Relaxed point defects in Ag2GaAlTe4 (I-4)

Each is one defect in a periodic cell, named by the atoms that it adds and removes. Nearby atoms may have rearranged, and its site needn't be the most stable one. Unless it was free, the lattice is the bulk crystal's, which may come from another functional.

Ag in place of one Te atom (Ag13Al6Ga6Te23, charge -3), relaxed in r2SCAN+rVV10:
48
Lattice="-9.5091 3.1697 -6.0115 -3.1697 9.5091 6.0115 3.1697 9.5091 -6.0115" pbc="T T T"
Ag -6.372 9.318 -9.133
Te -4.771 11.113 -7.755
Te -7.884 14.08 -7.56
Te -8.027 7.822 -7.515
Ga -6.305 6.36 -6.14
Ga -6.093 12.714 -5.972
Ga -0.025 12.683 -6.028
Ag -3.396 9.587 -5.95
Ag -9.361 15.583 -5.77
Ag -3.877 15.739 -5.05
Te -8.021 11.008 -4.824
Te -1.44 11.01 -4.563
Te -7.703 4.734 -4.538
Te -4.981 7.932 -4.453
Te 1.532 7.945 -4.507
Te -7.623 17.377 -4.495
Ag -5.109 13.641 -3.902
Al -6.542 9.669 -3.186
Al -5.781 15.931 -3.181
Ag -9.336 12.733 -3.087
Al -6.256 3.104 -3.021
Al 0.012 9.455 -2.978
Ag -9.345 6.327 -2.893
Ag -3.323 6.276 -2.876
Al -0.029 15.731 -2.872
Ag -2.632 12.611 -2.763
Te -5.093 11.58 -2.079
Te -7.799 14.606 -1.714
Te -1.592 1.732 -1.557
Te -1.725 8.151 -1.58
Te -11.021 10.993 -1.579
Te -7.745 8.068 -1.391
Te -4.962 4.653 -1.306
Te -4.748 17.485 -1.317
Te -1.44 14.36 -1.133
Ga -3.775 9.644 -0.226
Ag -0.352 6.262 -0.12
Ag -12.627 12.707 -0.053
Ga -9.486 9.516 -0.04
Ag -6.472 12.866 -0.011
Ga -3.209 15.912 0.075
Te -1.833 10.95 1.49
Te -7.925 11.07 1.477
Te -1.717 4.633 1.614
Te -4.675 7.566 1.562
Te -4.673 14.294 1.561
Al -3.115 12.642 2.926
Ag -6.219 9.368 2.976

Ag in place of one Ga atom (Ag13Al6Ga5Te24, charge -2), relaxed in r2SCAN+rVV10:
48
Lattice="-9.5091 3.1697 -6.0115 -3.1697 9.5091 6.0115 3.1697 9.5091 -6.0115" pbc="T T T"
Ag -6.359 12.691 -11.963
Ag -6.321 9.472 -9.073
Al -3.152 12.574 -9.062
Te -4.721 11.172 -7.647
Te -7.985 14.193 -7.602
Te -7.931 7.813 -7.527
Ag -3.255 9.517 -6.058
Ga -6.33 6.336 -6.025
Ag -9.507 9.513 -5.98
Ag -6.345 12.664 -6.028
Ga -0.068 12.683 -6.02
Ag -9.495 15.811 -6.025
Ga -6.317 18.963 -6.015
Ag -3.136 15.81 -5.914
Te -1.561 11.106 -4.551
Te -7.765 4.75 -4.498
Te -4.909 7.935 -4.496
Te 1.424 7.955 -4.453
Te -7.758 17.378 -4.511
Te -7.862 11.037 -4.433
Te -4.82 14.269 -4.426
Ag -9.551 6.348 -3.057
Ag -3.184 6.363 -2.995
Al -6.448 9.483 -3.003
Al -0.043 9.625 -3.017
Ag -9.527 12.644 -2.958
Al -6.228 15.841 -3.02
Al 0.001 15.848 -2.985
Ag -3.138 12.715 -2.933
Te -4.782 4.622 -1.551
Te -1.592 1.722 -1.492
Te -7.919 7.946 -1.472
Te -1.57 8.063 -1.521
Te -4.752 10.924 -1.542
Te -7.915 14.42 -1.549
Te -4.753 17.357 -1.464
Te -11.116 10.951 -1.446
Te -1.561 14.418 -1.444
Ag -6.281 12.72 -0.081
Ga -3.159 9.511 -0.01
Ga -3.16 15.902 0.009
Te -7.972 11.093 1.407
Te -1.761 4.773 1.471
Te -4.606 7.94 1.531
Te -1.708 11.095 1.528
Te -4.626 14.282 1.506
Ag -6.346 9.522 3.01
Al -3.175 12.685 3.007

Ag in place of one Ga atom (Ag13Al6Ga5Te24, charge -1, atomic moments summing to 0.7 μB), relaxed in r2SCAN+rVV10:
48
Lattice="-9.5091 3.1697 -6.0115 -3.1697 9.5091 6.0115 3.1697 9.5091 -6.0115" pbc="T T T"
Ag -6.354 12.697 -11.973
Ag -6.324 9.441 -9.09
Te -4.757 11.186 -7.675
Te -7.952 14.178 -7.614
Te -7.931 7.815 -7.523
Ag -3.266 9.551 -6.063
Ga -6.325 6.344 -6.025
Ag -9.512 9.506 -5.983
Ag -6.332 12.665 -5.997
Ga -0.051 12.676 -6.027
Ag -9.485 15.81 -6.034
Ga -6.315 18.975 -6.008
Ag -3.137 15.822 -5.933
Te -7.772 4.762 -4.506
Te -4.9 7.949 -4.503
Te 1.444 7.942 -4.468
Te -1.548 11.113 -4.536
Te -7.749 17.364 -4.513
Te -7.87 11.036 -4.438
Te -4.827 14.306 -4.429
Al -6.317 3.097 -3.061
Ag -9.546 6.361 -3.069
Ag -3.192 6.363 -3.003
Al -6.437 9.488 -2.996
Al -0.041 9.576 -3.02
Ag -9.534 12.636 -2.959
Al -6.245 15.847 -2.968
Al 0.003 15.845 -2.976
Ag -3.162 12.711 -2.949
Te -1.587 1.714 -1.499
Te -4.779 4.627 -1.542
Te -7.923 7.955 -1.474
Te -1.577 8.049 -1.518
Te -4.753 10.928 -1.535
Te -7.925 14.405 -1.538
Te -1.582 14.4 -1.458
Te -4.745 17.381 -1.453
Te -11.117 10.949 -1.44
Ag -6.29 12.71 -0.072
Ga -3.154 9.511 -0.003
Ga -3.175 15.89 0.027
Te -7.977 11.09 1.428
Te -1.758 4.769 1.476
Te -4.602 7.932 1.527
Te -1.697 11.094 1.524
Te -4.638 14.275 1.512
Ag -6.332 9.518 2.999
Al -3.172 12.685 3.008

Ag in place of one Al atom (Ag13Al5Ga6Te24, charge -2), relaxed in r2SCAN+rVV10:
48
Lattice="-9.5091 3.1697 -6.0115 -3.1697 9.5091 6.0115 3.1697 9.5091 -6.0115" pbc="T T T"
Ag -6.325 12.677 -11.987
Ag -6.304 9.434 -9.056
Al -3.171 12.614 -9.018
Ag -6.402 15.882 -8.939
Te -7.901 7.781 -7.486
Te -4.728 11.126 -7.536
Te -7.923 14.107 -7.46
Ga -6.35 6.212 -5.996
Ag -9.479 9.526 -6.002
Ga -6.217 12.666 -6.017
Ga -6.475 19.017 -6.021
Ag -3.128 9.505 -5.936
Te -4.806 14.219 -4.577
Te -7.852 17.425 -4.594
Te -4.924 7.911 -4.515
Te -7.779 11.127 -4.511
Te -1.401 11.108 -4.472
Te -7.852 4.744 -4.395
Te 1.509 7.915 -4.446
Ag -3.153 6.356 -3.056
Ag -3.211 12.635 -3.056
Al -6.371 9.501 -3.017
Al 0.047 9.509 -2.996
Ag -9.52 12.717 -3.014
Ag -6.317 15.835 -2.979
Al -0.054 15.855 -3.021
Ag -3.137 19.023 -2.957
Te -4.714 4.597 -1.565
Te -11.143 11.014 -1.579
Te -1.667 14.415 -1.563
Te -1.53 1.724 -1.514
Te -7.947 8.083 -1.486
Te -1.579 8.052 -1.524
Te -4.78 10.971 -1.509
Te -7.979 14.313 -1.441
Te -4.705 17.394 -1.442
Ag -6.328 6.293 -0.061
Ag -0.048 12.744 -0.074
Ga -3.144 3.169 -0.015
Ga -3.18 9.518 -0.018
Ga -3.169 15.957 -0.016
Ag -6.381 12.661 0.052
Te -1.713 4.782 1.504
Te -4.659 7.925 1.464
Te -8.082 11.027 1.507
Te -1.708 11.122 1.466
Te -4.598 14.274 1.474
Al -3.141 12.719 2.989

Ag in place of one Al atom (Ag13Al5Ga6Te24, charge -1, atomic moments summing to 0.7 μB), relaxed in r2SCAN+rVV10:
48
Lattice="-9.5091 3.1697 -6.0115 -3.1697 9.5091 6.0115 3.1697 9.5091 -6.0115" pbc="T T T"
Ag -6.328 12.681 -11.994
Ag -6.287 9.42 -9.048
Al -3.177 12.623 -9.011
Ag -6.403 15.882 -8.955
Te -7.888 7.777 -7.486
Te -4.73 11.132 -7.52
Te -7.926 14.118 -7.474
Ga -6.354 6.225 -5.963
Ag -9.473 9.524 -6.01
Ag -3.122 9.489 -5.952
Ga -6.249 12.666 -6.014
Ga -6.425 19.005 -6.032
Te -4.824 14.267 -4.594
Te -7.853 17.395 -4.625
Te -4.91 7.917 -4.51
Te -7.789 11.129 -4.505
Te -1.419 11.104 -4.481
Te -7.858 4.74 -4.396
Te 1.525 7.914 -4.439
Ag -3.152 6.35 -3.059
Ag -3.214 12.668 -3.062
Al -6.358 9.513 -3.021
Al 0.035 9.504 -2.987
Ag -9.536 12.706 -2.999
Ag -6.334 15.847 -2.956
Al -0.038 15.858 -3.027
Te -4.712 4.6 -1.564
Te -11.137 10.996 -1.55
Te -1.668 14.423 -1.559
Te -1.54 1.72 -1.508
Te -1.584 8.043 -1.522
Te -7.932 8.071 -1.507
Te -4.773 10.99 -1.515
Te -8.004 14.323 -1.444
Te -4.674 17.385 -1.45
Ag -6.312 6.304 -0.078
Ag -0.077 12.724 -0.089
Ga -3.146 3.172 -0.011
Ga -3.176 9.517 -0.017
Ag -6.394 12.66 0.036
Ga -3.165 15.939 0.024
Te -1.707 4.783 1.498
Te -4.657 7.931 1.467
Te -8.078 11.033 1.51
Te -1.709 11.114 1.48
Te -4.609 14.257 1.475
Ag -6.301 9.522 3.041
Al -3.146 12.712 3.005

Ga in place of one Te atom (Ag12Al6Ga7Te23, charge -3), relaxed in r2SCAN+rVV10:
48
Lattice="-9.5091 3.1697 -6.0115 -3.1697 9.5091 6.0115 3.1697 9.5091 -6.0115" pbc="T T T"
Ag -6.397 9.517 -8.993
Al -3.195 12.593 -9.005
Ag -6.394 15.876 -8.913
Te -8.003 7.816 -7.5
Te -4.83 11.244 -7.522
Te -7.926 14.065 -7.501
Ga -6.392 6.306 -6.009
Ag -3.28 9.541 -6.02
Ag -9.398 15.869 -6.028
Ga -6.327 18.969 -6.004
Ag -3.155 15.68 -5.853
Ga -6.088 12.944 -5.728
Te -7.848 11.126 -4.599
Te -1.456 11.054 -4.556
Te 1.457 7.924 -4.543
Te -4.983 7.967 -4.485
Te -7.797 17.485 -4.454
Te -7.839 4.741 -4.423
Ga -4.678 14.35 -4.394
Ag -3.178 12.773 -3.232
Al -6.212 15.74 -3.173
Ag -3.227 6.371 -3.05
Al 0.012 9.529 -3.027
Al -6.465 9.6 -3.031
Ag -9.488 12.703 -3.015
Al -0.053 15.807 -2.965
Ag -3.218 18.97 -2.976
Te -4.741 11.103 -1.681
Te -4.751 4.601 -1.552
Te -1.631 8.087 -1.572
Te -7.946 14.483 -1.553
Te -1.553 1.688 -1.55
Te -11.067 10.936 -1.531
Te -1.61 14.329 -1.473
Te -4.844 17.332 -1.464
Te -7.846 8.005 -1.443
Ag -6.355 12.721 -0.11
Ga -3.201 15.878 -0.051
Ga -3.17 3.14 -0.031
Ag -0.096 6.382 -0.009
Ga -3.296 9.557 -0.042
Ag -12.625 12.665 -0.007
Te -1.737 4.743 1.515
Te -4.646 7.872 1.54
Te -8.014 11.107 1.459
Te -1.693 11.128 1.453
Te -4.65 14.271 1.482
Al -3.151 12.683 2.947

Ga in place of one Te atom (Ag12Al6Ga7Te23, charge -2, atomic moments summing to 0.5 μB), relaxed in r2SCAN+rVV10:
48
Lattice="-9.5091 3.1697 -6.0115 -3.1697 9.5091 6.0115 3.1697 9.5091 -6.0115" pbc="T T T"
Ag -6.434 9.558 -9.001
Al -3.175 12.615 -9.007
Ag -6.343 15.919 -8.831
Te -7.987 7.804 -7.513
Te -4.814 11.232 -7.531
Te -7.95 14.083 -7.492
Ga -6.425 6.316 -5.965
Ag -3.279 9.539 -5.996
Ag -9.471 15.881 -6.037
Ga -6.31 18.947 -6.009
Ga -6.219 12.807 -5.81
Ag -3.01 15.275 -5.528
Te -7.872 11.036 -4.553
Te -1.464 11.084 -4.556
Te -4.974 7.949 -4.48
Te 1.421 7.956 -4.545
Te -7.858 17.506 -4.468
Te -7.86 4.755 -4.395
Ga -5.041 14.329 -4.38
Ag -3.003 13.146 -3.543
Ag -3.187 6.37 -3.07
Al -0.016 9.542 -3.015
Al -6.431 9.552 -2.961
Ag -9.485 12.701 -3.035
Al -6.36 15.831 -3.047
Ag -3.194 18.981 -3.029
Te -4.65 11.168 -1.815
Te -1.532 1.661 -1.556
Te -4.694 4.59 -1.562
Te -1.623 8.072 -1.546
Te -11.037 10.946 -1.526
Te -1.584 14.421 -1.5
Te -7.997 14.45 -1.485
Te -4.835 17.371 -1.482
Te -7.752 7.944 -1.304
Ag -6.297 12.651 -0.152
Ga -3.273 9.613 -0.126
Ga -3.216 15.897 -0.053
Ga -3.125 3.117 -0.037
Ag -0.107 6.323 -0.007
Ag -12.606 12.654 0.007
Te -4.638 7.915 1.442
Te -8.019 11.114 1.444
Te -1.71 11.106 1.449
Te -4.648 14.259 1.453
Te -1.723 4.717 1.55
Al -3.159 12.681 2.945
Al -3.186 6.375 2.995

Ga in place of one Ag atom (Ag11Al6Ga7Te24, charge +2), relaxed in r2SCAN+rVV10:
48
Lattice="-9.5091 3.1697 -6.0115 -3.1697 9.5091 6.0115 3.1697 9.5091 -6.0115" pbc="T T T"
Ag -6.342 9.521 -9.024
Al -3.191 12.586 -8.978
Te -7.95 7.833 -7.533
Te -4.783 11.176 -7.469
Te -7.902 14.163 -7.506
Ga -6.332 6.358 -6.112
Ag -3.216 9.443 -5.971
Ag -9.514 9.538 -5.997
Ga -6.356 12.681 -5.982
Ag -9.486 15.855 -6.002
Ga -0.054 12.681 -5.932
Ga -6.313 19.001 -5.93
Te 1.521 7.98 -4.559
Te -7.857 4.703 -4.544
Te -4.946 7.867 -4.474
Te -7.835 11.105 -4.483
Te -1.508 11.064 -4.497
Te -4.866 14.271 -4.523
Te -7.814 17.434 -4.481
Al -0.083 15.866 -3.052
Ag -9.535 6.343 -3.029
Ag -3.182 6.338 -3.002
Al -6.368 9.521 -3.006
Al 0.009 9.577 -2.983
Ag -9.514 12.704 -2.976
Ag -3.198 12.681 -3.008
Al -6.327 15.836 -3.019
Ag -3.151 18.993 -2.986
Te -1.557 8.032 -1.559
Te -1.529 1.658 -1.462
Te -4.748 4.597 -1.536
Te -7.976 8.062 -1.528
Te -11.148 11.027 -1.466
Te -4.763 10.973 -1.518
Te -7.896 14.365 -1.504
Te -1.568 14.354 -1.531
Te -4.764 17.318 -1.5
Ga -3.151 9.508 -0.064
Ga -3.168 15.814 -0.085
Ag -6.351 6.334 -0.038
Ga -12.672 12.679 -0.002
Ag -6.281 12.699 0.025
Te -4.651 7.945 1.443
Te -1.715 4.787 1.509
Te -8.002 11.109 1.523
Te -1.676 11.066 1.466
Te -4.589 14.287 1.541
Al -3.089 12.66 2.954

Ga in place of one Al atom (Ag12Al5Ga7Te24, charge -2), relaxed in r2SCAN+rVV10:
48
Lattice="-9.5091 3.1697 -6.0115 -3.1697 9.5091 6.0115 3.1697 9.5091 -6.0115" pbc="T T T"
Ag -6.334 12.671 -11.876
Ag -6.264 9.201 -9.096
Al -3.241 12.594 -8.921
Ag -6.631 16.01 -8.703
Te -4.756 10.964 -7.545
Te -8.011 7.824 -7.446
Te -8.048 14.069 -7.347
Ga -6.226 12.591 -6.093
Ag -3.17 9.282 -5.976
Ag -9.515 9.617 -5.995
Ga 0.021 12.656 -6.005
Ga -6.394 19.064 -5.977
Ga -6.669 6.018 -5.853
Ag -9.553 16.031 -5.899
Te -4.428 14.127 -5.017
Te -5.066 7.861 -4.517
Te -1.413 10.986 -4.548
Te -7.788 11.191 -4.472
Te -7.562 17.292 -4.509
Te 1.499 7.806 -4.435
Te -8.118 4.686 -4.016
Ga -6.044 15.319 -3.179
Ag -3.134 6.449 -3.144
Ag -3.127 12.629 -3.099
Al 0.051 9.46 -3.003
Al -6.325 9.558 -3.039
Ag -3.208 19.1 -2.951
Ag -9.433 12.795 -2.876
Te -4.598 4.56 -1.659
Te -1.594 14.406 -1.566
Te -4.729 17.247 -1.613
Te -1.519 1.706 -1.469
Te -1.641 8.095 -1.515
Te -7.936 8.163 -1.511
Te -11.113 11.057 -1.508
Te -4.793 11.084 -1.52
Te -8.011 14.659 -1.487
Ag -6.044 6.527 -0.314
Ag -6.521 12.804 -0.145
Ga -3.168 9.647 -0.018
Ga -3.182 15.894 -0.048
Te -4.665 14.261 1.408
Te -1.732 4.821 1.509
Te -4.627 8.04 1.497
Te -8.068 11.166 1.495
Te -1.706 11.162 1.562
Al -3.189 6.419 2.999
Al -3.208 12.778 3.015

Ga in place of one Al atom (Ag12Al5Ga7Te24, charge -1, atomic moments summing to 0.6 μB), loosely relaxed in r2SCAN+rVV10:
48
Lattice="-9.5091 3.1697 -6.0115 -3.1697 9.5091 6.0115 3.1697 9.5091 -6.0115" pbc="T T T"
Ag -6.348 12.665 -11.971
Ag -6.282 9.383 -9.069
Al -3.21 12.621 -8.973
Ag -6.457 15.904 -8.873
Te -7.947 7.82 -7.507
Te -4.749 11.084 -7.515
Te -7.981 14.097 -7.444
Ga -6.281 12.635 -6.055
Ag -3.153 9.421 -5.956
Ag -9.502 9.544 -5.994
Ga -6.485 6.219 -5.917
Te -4.66 14.172 -4.717
Te -7.718 17.393 -4.562
Te -4.944 7.904 -4.491
Te 1.478 7.874 -4.482
Te -7.786 11.13 -4.498
Te -1.424 11.061 -4.508
Te -7.967 4.69 -4.275
Ga -6.215 15.685 -3.118
Ag -3.16 6.363 -3.047
Al -6.325 9.531 -3.02
Al 0.025 9.479 -3.011
Ag -3.154 12.628 -3.016
Ag -9.447 12.769 -2.981
Ag -3.168 19.039 -2.974
Te -4.706 4.591 -1.566
Te -11.107 11.045 -1.561
Te -1.553 1.715 -1.507
Te -7.941 8.116 -1.519
Te -1.606 8.055 -1.512
Te -4.776 11.012 -1.486
Te -1.596 14.402 -1.545
Te -7.948 14.493 -1.478
Te -4.74 17.308 -1.53
Ag -6.254 6.407 -0.13
Ga -3.158 3.164 -0.007
Ga -3.175 9.547 -0.017
Ga -9.555 9.562 -0.022
Ag -6.428 12.718 -0.022
Ag -0.033 12.738 0.034
Ga -3.18 15.869 -0.026
Te -1.718 4.775 1.508
Te -4.64 7.958 1.487
Te -8.065 11.101 1.515
Te -1.721 11.117 1.515
Te -4.643 14.262 1.465
Al -3.181 6.372 2.991
Al -3.175 12.728 3

Al in place of one Te atom (Ag12Al7Ga6Te23, charge -1), loosely relaxed in r2SCAN+rVV10:
48
Lattice="-9.5091 3.1697 -6.0115 -3.1697 9.5091 6.0115 3.1697 9.5091 -6.0115" pbc="T T T"
Ag -6.405 9.5 -9.024
Al -3.187 12.608 -8.988
Ag -6.346 15.918 -8.818
Te -7.98 7.793 -7.507
Te -4.833 11.202 -7.535
Te -7.963 14.082 -7.471
Ag -3.287 9.549 -5.982
Ga -6.315 18.933 -5.97
Ga -6.448 6.307 -5.939
Ga -6.291 12.73 -5.841
Ag -2.962 15.238 -5.484
Te -4.961 7.92 -4.48
Te 1.435 7.935 -4.514
Te -7.871 10.986 -4.501
Te -1.451 11.07 -4.547
Te -7.844 17.428 -4.472
Te -7.869 4.748 -4.374
Al -5.043 14.292 -4.397
Ag -2.953 13.149 -3.531
Ag -3.183 6.352 -3.063
Al -0.005 9.524 -3.006
Ag -9.497 12.672 -3.025
Ag -3.192 18.969 -3.015
Al -6.415 9.474 -2.931
Al -6.396 15.81 -2.937
Te -4.671 11.13 -1.788
Te -4.68 4.572 -1.557
Te -1.532 1.64 -1.536
Te -1.629 8.066 -1.54
Te -11.032 10.931 -1.497
Te -1.582 14.465 -1.502
Te -4.837 17.377 -1.454
Te -8.033 14.4 -1.434
Te -7.762 7.894 -1.244
Ga -3.203 9.632 -0.117
Ag -6.304 12.623 -0.109
Ga -3.111 3.109 -0.029
Ag -0.11 6.307 -0.015
Ag -12.607 12.642 0.029
Ag -0.008 12.717 -0.039
Ga -3.225 15.905 -0.019
Te -4.62 7.96 1.419
Te -8.031 11.096 1.479
Te -1.701 11.106 1.476
Te -4.648 14.244 1.466
Te -1.717 4.714 1.561
Al -3.165 6.401 2.98
Al -3.176 12.672 2.974

Al in place of one Te atom (Ag12Al7Ga6Te23, charge -3), relaxed in r2SCAN+rVV10:
48
Lattice="-9.5091 3.1697 -6.0115 -3.1697 9.5091 6.0115 3.1697 9.5091 -6.0115" pbc="T T T"
Ag -6.391 9.46 -8.995
Al -3.202 12.588 -8.997
Ag -6.392 15.869 -8.914
Te -8.002 7.799 -7.48
Te -4.832 11.203 -7.536
Te -7.927 14.06 -7.496
Ga -6.384 6.284 -5.994
Ag -3.291 9.521 -6.003
Ga -0.029 12.645 -6.021
Ag -9.384 15.839 -5.975
Ga -6.331 18.99 -6.012
Ga -6.122 12.895 -5.775
Ag -3.276 15.69 -5.803
Te -7.853 11.1 -4.592
Te -4.974 7.944 -4.46
Te 1.477 7.896 -4.529
Te -1.446 11.01 -4.537
Te -7.758 17.473 -4.456
Te -7.852 4.727 -4.416
Al -4.631 14.188 -4.348
Al -6.162 15.74 -3.182
Ag -3.094 12.706 -3.121
Ag -3.247 6.333 -2.996
Al 0.026 9.487 -3.012
Al -6.448 9.59 -3.026
Ag -9.455 12.704 -2.996
Ag -3.208 18.98 -2.983
Al -0.063 15.798 -2.947
Te -4.738 11.07 -1.63
Te -7.926 14.501 -1.555
Te -1.57 1.698 -1.537
Te -4.801 4.601 -1.502
Te -1.629 8.067 -1.55
Te -11.077 10.95 -1.535
Te -4.828 17.342 -1.459
Te -7.861 8.014 -1.449
Te -1.581 14.326 -1.411
Ag -6.354 12.737 -0.106
Ag -0.101 6.351 0.009
Ga -3.293 9.521 -0.002
Ag -12.647 12.667 -0.005
Ga -3.21 15.875 -0.032
Te -1.756 4.73 1.531
Te -4.67 7.836 1.546
Te -8.015 11.117 1.46
Te -1.696 11.11 1.481
Te -4.656 14.27 1.504
Al -3.154 12.679 2.963

Al in place of one Te atom (Ag12Al7Ga6Te23, charge -2, atomic moments summing to 0.4 μB), loosely relaxed in r2SCAN+rVV10:
48
Lattice="-9.5091 3.1697 -6.0115 -3.1697 9.5091 6.0115 3.1697 9.5091 -6.0115" pbc="T T T"
Ag -6.375 9.459 -9.013
Al -3.208 12.583 -9.004
Ag -6.407 15.862 -8.899
Te -7.987 7.794 -7.49
Te -4.843 11.21 -7.537
Te -7.947 14.069 -7.46
Ga -6.41 6.294 -5.971
Ag -3.29 9.54 -6.013
Ga -0.005 12.643 -6.03
Ag -9.462 15.889 -6.034
Ga -6.345 18.948 -5.993
Ag -9.481 22.158 -5.993
Ga -6.155 12.859 -5.768
Ag -3.105 15.618 -5.826
Te -4.959 7.929 -4.479
Te 1.455 7.909 -4.497
Te -1.454 11.038 -4.545
Te -7.828 11.063 -4.539
Te -7.788 17.42 -4.454
Te -7.86 4.735 -4.41
Al -4.687 14.288 -4.407
Ag -3.094 12.77 -3.164
Al -6.242 15.714 -3.073
Ag -3.205 6.353 -3.032
Al -6.438 9.513 -2.984
Al 0.013 9.52 -2.998
Ag -9.486 12.67 -3.013
Al -0.035 15.858 -3.005
Ag -3.226 18.981 -2.988
Te -4.735 4.576 -1.566
Te -4.734 11.049 -1.631
Te -1.569 1.67 -1.527
Te -1.626 8.069 -1.531
Te -11.072 10.939 -1.515
Te -7.986 14.442 -1.503
Te -1.601 14.409 -1.481
Te -4.838 17.349 -1.453
Te -7.85 7.95 -1.388
Ag -6.353 12.702 -0.077
Ag -0.077 6.347 0.013
Ga -3.211 9.576 -0.031
Ga -3.213 15.903 -0.02
Te -1.743 4.734 1.527
Te -4.637 7.938 1.486
Te -8.038 11.091 1.46
Te -1.688 11.122 1.487
Te -4.644 14.262 1.49
Al -3.175 12.673 2.983

Al in place of one Ag atom (Ag11Al7Ga6Te24, charge +2), relaxed in r2SCAN+rVV10:
48
Lattice="-9.5091 3.1697 -6.0115 -3.1697 9.5091 6.0115 3.1697 9.5091 -6.0115" pbc="T T T"
Ag -6.331 9.538 -9.026
Al -3.192 12.583 -8.976
Te -7.942 7.84 -7.541
Te -4.78 11.179 -7.459
Te -7.901 14.164 -7.508
Ga -6.333 6.365 -6.112
Ag -3.218 9.434 -5.96
Ga -6.359 12.683 -5.976
Ag -9.483 15.856 -6
Ga -0.058 12.686 -5.93
Ga -6.309 19.002 -5.926
Te -7.858 4.686 -4.559
Te 1.523 7.991 -4.571
Te -4.948 7.863 -4.466
Te -7.84 11.105 -4.481
Te -1.507 11.064 -4.497
Te -4.868 14.276 -4.522
Te -7.814 17.436 -4.478
Al -0.083 15.866 -3.056
Ag -9.534 6.335 -3.04
Ag -3.178 6.332 -3.005
Al -6.374 9.519 -3.004
Al 0.01 9.577 -2.983
Ag -9.522 12.702 -2.967
Ag -3.206 12.678 -3.012
Al -6.328 15.836 -3.015
Ag -3.147 18.992 -2.98
Te -1.559 8.033 -1.562
Te -1.515 1.661 -1.454
Te -4.749 4.597 -1.538
Te -7.984 8.057 -1.53
Te -11.166 11.028 -1.452
Te -4.767 10.97 -1.518
Te -1.566 14.347 -1.537
Te -7.899 14.365 -1.501
Te -4.764 17.319 -1.498
Ga -3.151 9.507 -0.065
Ga -3.164 15.807 -0.092
Al 0.001 0.004 -0.002
Ag -6.351 6.337 -0.044
Ag -0.004 6.369 0.008
Ag -6.278 12.7 0.027
Te -4.651 7.947 1.443
Te -1.712 4.788 1.507
Te -8 11.109 1.525
Te -1.674 11.064 1.466
Te -4.582 14.286 1.537
Al -3.082 12.663 2.952

Al in place of one Ag atom (Ag11Al7Ga6Te24, charge +1, atomic moments summing to 0.5 μB), relaxed in r2SCAN+rVV10:
48
Lattice="-9.5091 3.1697 -6.0115 -3.1697 9.5091 6.0115 3.1697 9.5091 -6.0115" pbc="T T T"
Ag -6.309 9.553 -9.045
Al -3.218 12.621 -9.01
Te -7.933 7.839 -7.562
Te -4.773 11.2 -7.462
Te -7.904 14.157 -7.503
Ga -6.359 6.345 -6.106
Ag -9.514 9.514 -5.998
Ag -3.178 9.467 -5.972
Ga -6.363 12.678 -5.967
Ga -0.119 12.773 -6.032
Ag -9.466 15.868 -5.986
Ag -3.196 15.851 -5.964
Te -7.905 4.67 -4.599
Te 1.533 8.021 -4.573
Te -4.924 7.875 -4.527
Te -7.836 11.088 -4.47
Te -1.495 11.101 -4.5
Te -4.886 14.26 -4.477
Te -7.777 17.431 -4.471
Ag -9.565 6.335 -3.07
Ag -3.176 6.333 -3.03
Al -6.349 9.484 -3.017
Al -0.002 9.586 -3
Ag -9.547 12.675 -2.957
Ag -3.192 12.676 -2.981
Al -6.347 15.83 -2.983
Ag -3.124 19.02 -2.94
Te -4.874 4.711 -1.575
Te -7.898 7.956 -1.562
Te -1.556 8.026 -1.561
Te -4.776 10.957 -1.507
Te -7.914 14.341 -1.484
Te -1.555 14.364 -1.519
Te -4.75 17.311 -1.495
Te -1.545 1.724 -1.416
Te -11.103 10.967 -1.398
Ga -3.155 9.492 -0.055
Ga -3.147 15.824 -0.06
Ga -9.403 9.423 0.018
Ag -6.306 12.67 0.059
Te -1.751 4.808 1.51
Te -4.641 7.954 1.486
Te -1.669 11.064 1.46
Te -4.576 14.27 1.533
Te -8.021 11.082 1.558
Al -3.212 6.38 2.996
Al -3.1 12.639 2.968
Al -3.175 9.502 5.874
